Relaxed crystal structures

TiFeP (Pnma), relaxed in PBEsol:
{"group": "Pnma", "cell": {"a": 5.929, "b": 3.581, "c": 6.719}, "sites": [["Ti", "4c", 0.0204, 0.25, 0.1819], ["Fe", "4c", 0.1487, 0.25, 0.5608], ["P", "4c", 0.2759, 0.25, 0.8792]]}

ZrVP (Pnma), relaxed in PBEsol:
{"group": "Pnma", "cell": {"a": 6.569, "b": 3.475, "c": 7.827}, "sites": [["Zr", "4c", 0.0387, 0.25, 0.1696], ["V", "4c", 0.129, 0.25, 0.5581], ["P", "4c", 0.2623, 0.25, 0.8637]]}

VRuP (Pmmn), relaxed in PBEsol:
{"group": "Pmmn", "origin": 2, "cell": {"a": 3.618, "b": 17.472, "c": 6.051}, "sites": [["V", "4e", 0.75, 0.0686, 0.9703], ["V", "4e", 0.75, 0.1281, 0.4817], ["V", "2b", 0.75, 0.25, 0.859], ["Ru", "4e", 0.25, 0.0248, 0.6492], ["Ru", "4e", 0.25, 0.1731, 0.1399], ["Ru", "2a", 0.25, 0.25, 0.5269], ["P", "4e", 0.25, 0.0494, 0.2583], ["P", "4e", 0.25, 0.1493, 0.7701], ["P", "2b", 0.75, 0.25, 0.2699]]}
